Relaxed surfaces of AlLi5As2S2Te2Cs6 (Pccm)

Miller indices refer to the conventional cell with roughly a = 19.9 Å, b = 8.2 Å, c = 6.5 Å. A slab's termination, or an adsorbate's site, needn't be the most stable one. Unless it was free, the lattice is the bulk crystal's, which may come from another functional.

A (010) slab (4 Al, 8 As, 24 Cs, 20 Li, 8 S and 8 Te atoms), relaxed in r2SCAN+rVV10:
72
Lattice="6.5646 0 0 0 19.8527 0 0 0 30.256" pbc="T T F"
Cs 3.282 8.002 8.097
Cs 0 11.851 8.097
Cs 3.282 1.768 8.237
Cs 0 18.085 8.237
Cs 0 4.693 8.341
Cs 3.282 15.16 8.341
Te 0 8.176 9.488
Te 3.282 11.677 9.488
As 0 1.423 9.794
As 3.282 18.43 9.794
S 3.282 4.81 9.877
S 0 15.042 9.877
Li 1.641 9.926 10.95
Li 4.923 9.926 10.95
Li 1.636 6.311 11.038
Li 4.928 6.311 11.038
Li 1.646 13.542 11.038
Li 4.919 13.542 11.038
Al 1.641 0 11.084
Al 4.923 0 11.084
Li 1.645 3.266 11.099
Li 4.919 3.266 11.099
Li 1.637 16.587 11.099
Li 4.928 16.587 11.099
S 0 4.841 12.317
S 3.282 15.012 12.317
As 3.282 1.436 12.378
Te 3.282 8.206 12.437
Te 0 11.647 12.437
As 0 18.417 12.378
Cs 3.282 4.798 13.807
Cs 0 15.054 13.807
Cs 0 1.738 13.923
Cs 0 8.103 13.882
Cs 3.282 11.75 13.882
Cs 3.282 18.114 13.923
Cs 3.282 1.738 16.333
Cs 0 18.114 16.333
Cs 0 4.798 16.449
Cs 3.282 8.103 16.374
Cs 0 11.75 16.374
Cs 3.282 15.054 16.449
Te 0 8.206 17.819
Te 3.282 11.647 17.819
As 0 1.436 17.878
S 3.282 4.841 17.939
S 0 15.012 17.939
As 3.282 18.417 17.878
Al 1.641 0 19.172
Al 4.923 0 19.172
Li 1.637 3.266 19.157
Li 4.928 3.266 19.157
Li 1.646 6.311 19.218
Li 4.919 6.311 19.218
Li 1.636 13.542 19.218
Li 4.928 13.542 19.218
Li 1.645 16.587 19.157
Li 4.919 16.587 19.157
Li 1.641 9.926 19.306
Li 4.923 9.926 19.306
S 0 4.81 20.379
S 3.282 15.042 20.379
As 3.282 1.423 20.462
As 0 18.43 20.462
Te 3.282 8.176 20.768
Te 0 11.677 20.768
Cs 3.282 4.693 21.915
Cs 0 15.16 21.915
Cs 0 1.768 22.019
Cs 3.282 18.085 22.019
Cs 0 8.002 22.159
Cs 3.282 11.851 22.159

A (110) slab (4 Al, 8 As, 24 Cs, 20 Li, 8 S and 8 Te atoms), relaxed in r2SCAN+rVV10 with the first 44 atoms held:
72
Lattice="6.5646 0 0 0 21.4682 0 0 0 34.0103" pbc="T T F"
Li 1.641 3.012 12.656
Li 4.923 3.012 12.656
Cs 3.282 16.017 13.147
S 0 4.928 13.228
As 3.282 19.65 13.243
Cs 0 8.558 13.448
Al 1.641 0 13.896
Al 4.923 0 13.896
Cs 0 12.911 14.343
As 3.282 1.818 14.548
Cs 3.282 5.451 14.645
S 0 16.541 14.564
Li 1.641 18.456 15.135
Li 4.923 18.456 15.135
As 0 20.636 15.639
Cs 3.282 9.503 15.746
Te 3.282 13.368 15.682
Cs 0 2.679 15.878
Li 1.641 15.66 16.286
Li 4.923 15.66 16.286
S 3.282 17.498 16.89
Te 0 10.121 17.019
Cs 0 6.454 17.082
Cs 3.282 20.96 17.19
Li 1.641 12.289 17.673
Li 4.923 12.289 17.673
Cs 3.282 3.617 18.157
Te 0 14.457 18.328
Cs 0 18.123 18.265
S 3.282 7.08 18.457
Li 1.641 8.917 19.061
Li 4.923 8.917 19.061
Cs 0 0.43 19.469
Cs 3.282 15.075 19.601
As 0 3.941 19.708
Te 3.282 11.21 19.664
Li 1.641 6.121 20.212
Li 4.923 6.121 20.212
Cs 3.282 19.126 20.702
As 3.282 1.292 20.799
S 0 8.037 20.783
Cs 0 11.667 21.004
Al 1.641 3.109 21.451
Al 4.923 3.109 21.451
Cs 3.282 5.972 8.111
Te 0 6.826 9.287
Cs 0 3.17 9.54
Li 1.408 8.975 10.181
Li 5.157 8.975 10.181
Cs 3.282 0.482 10.578
Te 0 11.2 10.677
S 3.282 3.944 10.939
Li 1.619 5.751 11.469
Li 4.946 5.751 11.469
Cs 3.282 11.936 11.948
Cs 0 18.707 11.899
Te 3.282 8.071 11.954
As 0 0.82 12.16
As 3.282 4.917 22.1
Cs 0 15.875 22.13
Cs 3.282 8.561 22.208
S 0 19.63 22.268
Li 1.662 0.182 22.666
Li 4.903 0.182 22.666
As 0 2.288 23.201
Cs 0 5.852 23.434
Te 3.282 16.593 23.385
Li 1.874 18.884 23.663
Li 4.691 18.884 23.663
S 3.282 20.711 24.319
Cs 3.282 2.641 24.806
Cs 0 21.077 25.664

A (100) slab (2 Al, 4 As, 12 Cs, 10 Li, 4 S and 4 Te atoms), relaxed in r2SCAN+rVV10 with the first 22 atoms held:
36
Lattice="6.5646 0 0 0 8.1703 0 0 0 36.2327" pbc="T T F"
As 0 1.295 12.88
As 3.282 6.875 12.88
Cs 3.282 2.853 13.17
Cs 0 5.318 13.17
Li 1.641 0 14.704
Li 4.923 0 14.704
Cs 0 2.767 16.203
Cs 3.282 5.403 16.203
S 3.282 1.258 16.258
S 0 6.913 16.258
Li 1.641 0 17.727
Li 4.923 0 17.727
Cs 3.282 2.843 19.531
Cs 0 5.327 19.531
Te 0 1.43 19.618
Te 3.282 6.74 19.618
Li 1.641 0 21.373
Li 4.923 0 21.373
Te 3.282 1.43 23.129
Te 0 6.74 23.129
Cs 0 2.843 23.216
Cs 3.282 5.327 23.216
Li 1.641 0 8.739
Cs 6.478 2.835 9.585
Cs 3.369 5.336 9.585
As 3.251 1.311 10.031
As 0.031 6.86 10.031
Al 4.923 0 11.426
Al 1.641 0 11.502
Li 4.923 0 24.836
Li 1.641 0 25.086
S 6.424 1.369 26.406
S 3.423 6.802 26.406
Cs 3.138 2.755 26.653
Cs 0.144 5.415 26.653
Li 4.923 0 27.404

A (100) slab (2 Al, 4 As, 12 Cs, 10 Li, 4 S and 4 Te atoms), relaxed in r2SCAN+rVV10:
36
Lattice="6.5646 0 0 0 8.1703 0 0 0 36.2327" pbc="T T F"
Li 1.641 0 8.677
Te 3.271 1.479 9.951
Cs 6.516 2.859 9.998
Cs 3.331 5.312 9.998
Te 0.011 6.691 9.951
Li 1.641 0 11.836
Li 4.923 0 11.823
S 6.556 1.27 13.297
S 3.291 6.9 13.297
Cs 3.272 2.773 13.374
Cs 0.01 5.398 13.374
Li 4.923 0 14.85
Li 1.641 0 14.855
Cs 6.562 2.852 16.392
Cs 3.285 5.318 16.392
As 3.281 1.293 16.683
As 0.001 6.877 16.683
Al 1.641 0 18.117
Al 4.923 0 18.116
As 6.563 1.293 19.55
As 3.284 6.877 19.55
Cs 3.28 2.852 19.841
Cs 0.003 5.318 19.841
Li 1.641 0 21.383
Li 4.923 0 21.378
S 3.273 1.27 22.936
Cs 6.555 2.773 22.859
Cs 3.292 5.398 22.859
S 0.009 6.9 22.936
Li 1.641 0 24.41
Li 4.923 0 24.396
Cs 3.234 2.859 26.234
Cs 0.049 5.312 26.234
Te 6.554 1.479 26.282
Te 3.293 6.691 26.282
Li 4.923 0 27.555

A (010) slab (6 Al, 12 As, 36 Cs, 30 Li, 12 S and 12 Te atoms), relaxed in r2SCAN+rVV10 with the first 36 atoms held:
108
Lattice="6.5646 0 0 0 19.8527 0 0 0 38.4263" pbc="T T F"
Cs 3.282 1.723 16.36
Cs 0 4.756 16.446
Cs 3.282 8.084 16.37
Cs 0 11.769 16.37
Cs 3.282 15.097 16.446
Cs 0 18.13 16.36
Te 0 8.171 17.783
Te 3.282 11.682 17.783
As 0 1.433 17.918
As 3.282 18.42 17.918
S 3.282 4.811 17.956
S 0 15.042 17.956
Al 1.641 0 19.213
Al 4.923 0 19.213
Li 1.641 3.257 19.213
Li 4.923 3.257 19.213
Li 1.641 6.28 19.213
Li 4.923 6.28 19.213
Li 1.641 9.926 19.213
Li 4.923 9.926 19.213
Li 1.641 13.572 19.213
Li 4.923 13.572 19.213
Li 1.641 16.596 19.213
Li 4.923 16.596 19.213
As 3.282 1.433 20.509
S 0 4.811 20.471
S 3.282 15.042 20.471
As 0 18.42 20.509
Te 3.282 8.171 20.644
Te 0 11.682 20.644
Cs 3.282 4.756 21.98
Cs 0 15.097 21.98
Cs 0 1.723 22.066
Cs 0 8.084 22.056
Cs 3.282 11.769 22.056
Cs 3.282 18.13 22.066
Cs 3.282 8.002 8.097
Cs 0 11.851 8.097
Cs 3.282 1.768 8.237
Cs 0 18.085 8.237
Cs 0 4.693 8.341
Cs 3.282 15.16 8.341
Te 0 8.176 9.488
Te 3.282 11.677 9.488
As 0 1.423 9.794
As 3.282 18.43 9.794
S 3.282 4.81 9.877
S 0 15.042 9.877
Li 1.641 9.926 10.95
Li 4.923 9.926 10.95
Li 1.636 6.311 11.038
Li 4.928 6.311 11.038
Li 1.646 13.542 11.038
Li 4.919 13.542 11.038
Al 1.641 0 11.084
Al 4.923 0 11.084
Li 1.645 3.266 11.099
Li 4.919 3.266 11.099
Li 1.637 16.587 11.099
Li 4.928 16.587 11.099
S 0 4.841 12.317
S 3.282 15.012 12.317
As 3.282 1.436 12.378
Te 3.282 8.206 12.437
Te 0 11.647 12.437
As 0 18.417 12.378
Cs 3.282 4.798 13.807
Cs 0 15.054 13.807
Cs 0 1.738 13.923
Cs 0 8.103 13.882
Cs 3.282 11.75 13.882
Cs 3.282 18.114 13.923
Cs 3.282 1.738 24.503
Cs 3.282 8.103 24.544
Cs 0 11.75 24.544
Cs 0 18.114 24.503
Cs 0 4.798 24.62
Cs 3.282 15.054 24.62
As 0 1.436 26.048
Te 0 8.206 25.989
Te 3.282 11.647 25.989
As 3.282 18.417 26.048
S 3.282 4.841 26.109
S 0 15.012 26.109
Al 1.641 0 27.342
Al 4.923 0 27.342
Li 1.637 3.266 27.327
Li 4.928 3.266 27.327
Li 1.645 16.587 27.327
Li 4.919 16.587 27.327
Li 1.646 6.311 27.389
Li 4.919 6.311 27.389
Li 1.636 13.542 27.389
Li 4.928 13.542 27.389
Li 1.641 9.926 27.477
Li 4.923 9.926 27.477
S 0 4.81 28.549
S 3.282 15.042 28.549
As 3.282 1.423 28.632
As 0 18.43 28.632
Te 3.282 8.176 28.938
Te 0 11.677 28.938
Cs 3.282 4.693 30.086
Cs 0 15.16 30.086
Cs 0 1.768 30.189
Cs 3.282 18.085 30.189
Cs 0 8.002 30.329
Cs 3.282 11.851 30.329
